Relaxed structures from a DFT study of a free-standing (0001) film of 7 cation layers cut from wurtzite (P63mc) ZnO; bare

They can include metastable forms, forms that only their symmetry keeps from distorting, and reference structures, such as a clean host or a free molecule. Many lattices were held, and may come from another functional. Learned potentials proposed many of the starting structures, and made any amorphous part.

A film (7 O and 7 Zn atoms), relaxed in r2SCAN+rVV10:
14
Lattice="3.2307 0 0 1.6153 2.7978 0 0 0 29.5" pbc="T T F"
O 3.227 1.862 6.985
Zn 1.617 0.926 7.267
O 1.613 0.929 9.383
Zn 3.227 1.863 9.83
O 3.228 1.863 11.904
Zn 1.612 0.931 12.377
O 1.613 0.93 14.448
Zn 3.228 1.862 14.922
O 3.228 1.862 16.995
Zn 1.613 0.93 17.467
O 1.612 0.929 19.546
Zn 3.227 1.861 20.013
O 3.225 1.862 22.133
Zn 1.61 0.929 22.515

A film (7 O and 7 Zn atoms), relaxed in r2SCAN+rVV10:
14
Lattice="3.2307 0 0 1.6153 2.7978 0 0 0 28.5" pbc="T T F"
O 3.223 1.86 7.004
Zn 1.608 0.928 7.055
O 1.608 0.927 9.434
Zn 3.223 1.859 9.425
Zn 1.608 0.927 11.841
O 3.223 1.859 11.84
O 1.609 0.926 14.249
Zn 3.224 1.859 14.25
Zn 1.609 0.928 16.656
O 3.224 1.861 16.658
O 1.607 0.931 19.065
Zn 3.223 1.864 19.074
Zn 1.605 0.93 21.445
O 3.22 1.863 21.496
